Relaxed point defects in BaPbTi2O6 (Amm2)

Each is one defect in a periodic cell, named by the atoms that it adds and removes. Nearby atoms may have rearranged, and its site needn't be the most stable one. Unless it was free, the lattice is the bulk crystal's, which may come from another functional.

K in place of one Ba atom (Ba7KO48Pb8Ti16, charge +1), loosely relaxed in r2SCAN:
80
Lattice="7.8324 7.8582 0 7.8324 -7.8582 0 7.8324 0 -8.4762" pbc="T T T"
Ba 11.807 0.035 -8.408
Ba 15.666 -0.025 -8.396
Ba 19.623 -0.029 -8.408
O 13.653 -5.82 -8.234
O 13.676 -2.009 -8.185
O 17.627 -1.985 -8.24
O 9.792 2.02 -8.247
O 13.746 2.022 -8.207
O 17.629 1.967 -8.188
O 13.749 5.832 -8.212
O 9.676 -1.04 -7.471
Ti 9.772 2.086 -6.472
Ti 13.729 -5.851 -6.444
Ti 13.704 -2.066 -6.392
Ti 17.645 -2.021 -6.431
Ti 17.641 1.949 -6.403
Ti 13.715 2.031 -6.404
Ti 13.766 5.819 -6.425
O 9.753 -0.102 -6.308
O 17.611 -0.008 -6.175
O 11.739 5.95 -6.154
O 11.75 -5.966 -6.123
O 9.785 -3.953 -6.099
O 13.714 -3.957 -6.088
O 15.66 -1.914 -6.14
O 5.87 -0.008 -6.122
O 13.684 -0.011 -6.123
O 7.836 1.898 -6.136
O 11.712 1.869 -6.143
O 15.652 1.896 -6.115
O 9.784 3.925 -6.148
O 13.673 3.907 -6.089
O 11.749 -1.972 -6.005
Ti 9.813 -2.153 -5.921
O 7.785 -1.996 -5.937
Pb 7.671 0.001 -4.473
Pb 15.662 -0.023 -4.528
Pb 19.612 -0.029 -4.522
Pb 11.936 0.023 -4.426
Ba 7.842 3.896 -4.181
Ba 11.741 3.904 -4.183
Ba 7.777 -4.002 -4.1
Ba 11.81 -4.018 -4.094
O 9.798 5.908 -4.062
O 9.797 -1.985 -3.987
O 9.787 1.891 -3.988
O 13.66 1.903 -3.954
O 9.79 -5.927 -3.943
O 5.812 -1.919 -3.913
O 13.737 -1.94 -3.934
O 5.91 1.893 -3.936
Ti 9.782 5.958 -2.285
Ti 9.791 1.853 -2.192
Ti 9.774 -6.016 -2.144
Ti 9.802 -1.952 -2.106
Ti 5.847 -1.932 -2.124
Ti 13.762 -1.916 -2.133
Ti 5.885 1.875 -2.131
Ti 13.712 1.863 -2.133
O 7.807 -5.807 -1.919
O 5.821 -3.921 -1.894
O 9.787 -3.914 -1.903
O 7.825 -2.035 -1.887
O 11.747 -2.041 -1.887
O 1.966 -0.016 -1.895
O 9.793 -0.022 -1.871
O 13.653 -0.001 -1.91
O 3.933 2.03 -1.88
O 7.849 2.032 -1.861
O 11.726 2.032 -1.878
O 5.918 3.931 -1.889
O 9.789 3.973 -1.913
O 7.866 5.852 -1.899
O 3.866 -1.992 -1.831
O 5.898 0.001 -1.845
Pb 7.838 -3.963 -0.273
Pb 11.769 -3.929 -0.269
Pb 7.821 3.902 -0.299
Pb 11.762 3.864 -0.301
K 15.531 0.085 -0.002

K in place of one Ba atom (Ba15KO96Pb16Ti32, charge -1), relaxed in r2SCAN:
160
Lattice="7.8324 -7.8582 -8.4762 7.8324 7.8582 -8.4762 7.8324 -7.8582 8.4762" pbc="T T T"
K 15.663 -0.003 -16.894
O 15.663 -1.923 -14.577
O 13.696 0.001 -14.603
Pb 15.664 -0.003 -13.023
Ba 11.75 -3.926 -12.631
Ba 15.663 -3.929 -12.631
Ba 11.749 3.921 -12.631
O 13.705 -1.939 -12.414
O 13.705 1.936 -12.414
Ti 13.705 -1.904 -10.626
Ti 13.705 1.899 -10.627
O 9.797 -3.919 -10.37
O 13.708 -3.928 -10.365
O 17.619 -3.929 -10.365
O 9.796 3.922 -10.37
O 11.75 -5.83 -10.35
O 15.663 -5.837 -10.343
O 19.577 -5.831 -10.349
O 11.748 -2.018 -10.345
O 15.663 -2.024 -10.339
O 9.788 0.001 -10.317
O 13.708 0 -10.314
O 11.748 2.018 -10.344
Pb 11.734 -3.941 -8.75
Pb 15.664 -3.936 -8.749
Pb 11.735 3.934 -8.75
Ba 11.72 -7.861 -8.404
Ba 15.662 -7.861 -8.392
Ba 19.607 -7.861 -8.403
Ba 7.831 -0.003 -8.39
Ba 11.746 -0.002 -8.386
Ba 15.664 -0.003 -8.382
O 9.795 -5.851 -8.207
O 13.703 -5.871 -8.188
O 17.624 -5.871 -8.188
O 9.791 -1.99 -8.185
O 13.707 -1.991 -8.181
O 17.619 -1.991 -8.181
O 9.791 1.987 -8.184
O 9.795 5.847 -8.209
Ti 9.769 -5.846 -6.424
Ti 13.699 -5.837 -6.396
Ti 17.628 -5.837 -6.396
Ti 9.789 -2.035 -6.394
Ti 13.706 -2.031 -6.39
Ti 17.621 -2.031 -6.391
Ti 9.789 2.03 -6.393
Ti 9.767 5.842 -6.426
O 11.746 -9.764 -6.119
O 15.664 -9.759 -6.115
O 19.582 -9.763 -6.118
O 9.8 -7.86 -6.127
O 13.704 -7.858 -6.131
O 17.623 -7.858 -6.131
O 11.745 -5.955 -6.119
O 15.663 -5.958 -6.116
O 19.582 -5.954 -6.12
O 7.832 -5.937 -6.101
O 5.874 -3.929 -6.09
O 9.788 -3.929 -6.09
O 13.705 -3.931 -6.086
O 17.622 -3.931 -6.086
O 7.831 -1.905 -6.106
O 11.748 -1.908 -6.106
O 15.663 -1.908 -6.107
O 5.875 0 -6.128
O 9.788 0 -6.128
O 13.704 0 -6.127
O 7.831 1.904 -6.107
O 11.748 1.906 -6.107
O 5.874 3.93 -6.091
O 9.788 3.928 -6.09
Pb 11.73 -7.863 -4.521
Pb 15.664 -7.862 -4.512
Pb 19.597 -7.862 -4.52
Pb 7.832 -0.003 -4.511
Pb 11.753 -0.004 -4.504
Pb 15.664 -0.004 -4.5
Ba 11.745 -11.784 -4.155
Ba 15.663 -11.786 -4.157
Ba 7.831 -3.934 -4.154
Ba 11.745 -3.937 -4.155
Ba 15.664 -3.936 -4.157
O 13.703 -1.942 -3.951
O 13.703 1.938 -3.952
O 9.789 -9.798 -3.939
O 13.706 -9.797 -3.948
O 17.621 -9.796 -3.948
O 9.789 -5.922 -3.939
O 13.706 -5.922 -3.948
O 17.621 -5.923 -3.948
O 5.872 -1.94 -3.946
O 9.79 -1.94 -3.945
O 5.871 1.938 -3.947
O 9.79 1.937 -3.946
Ti 9.789 -9.762 -2.15
Ti 13.707 -9.764 -2.154
Ti 17.62 -9.763 -2.154
Ti 9.789 -5.96 -2.151
Ti 13.708 -5.958 -2.155
Ti 17.62 -5.958 -2.155
Ti 5.869 -1.905 -2.152
Ti 9.792 -1.905 -2.152
Ti 13.721 -1.891 -2.151
Ti 5.869 1.9 -2.153
Ti 9.792 1.9 -2.153
Ti 13.72 1.884 -2.152
O 15.664 -13.665 -1.912
O 13.698 -11.779 -1.893
O 11.746 -9.877 -1.869
O 15.663 -9.881 -1.874
O 7.831 -5.836 -1.862
O 11.747 -5.84 -1.868
O 15.664 -5.837 -1.873
O 5.876 -3.93 -1.889
O 9.786 -3.93 -1.888
O 13.698 -3.937 -1.893
O 15.664 -2.052 -1.913
O 3.918 -2.029 -1.874
O 7.831 -2.023 -1.867
O 11.744 -2.029 -1.873
O 1.97 0 -1.885
O 13.692 -0.001 -1.884
O 9.787 -7.858 -1.838
O 13.707 -7.858 -1.841
O 5.871 0 -1.848
O 9.791 0 -1.847
Pb 11.761 -11.798 -0.273
Pb 15.665 -11.83 -0.275
Pb 7.832 -3.93 -0.272
Pb 11.76 -3.926 -0.273
Pb 15.665 -3.895 -0.275
Ba 11.748 -7.861 0.09
O 13.699 -13.708 0.268
O 13.703 -9.848 0.291
O 5.875 -5.87 0.296
O 9.787 -5.87 0.296
O 13.703 -5.872 0.292
O 5.87 -1.99 0.287
O 9.792 -1.99 0.287
O 13.699 -2.012 0.268
Ti 13.725 -13.705 2.051
Ti 13.705 -9.893 2.082
Ti 5.873 -5.833 2.087
Ti 9.789 -5.833 2.087
Ti 13.705 -5.829 2.083
Ti 5.867 -2.027 2.079
Ti 9.795 -2.027 2.079
Ti 13.725 -2.017 2.051
O 9.791 -7.859 2.349
O 11.746 -9.766 2.37
O 7.831 -5.952 2.369
O 11.746 -5.952 2.369
O 5.872 -3.928 2.39
O 9.79 -3.928 2.39
Pb 11.742 -7.862 3.972
O 9.791 -9.8 4.524
O 9.791 -5.919 4.522
Ti 9.773 -9.75 6.325
Ti 9.772 -5.975 6.323
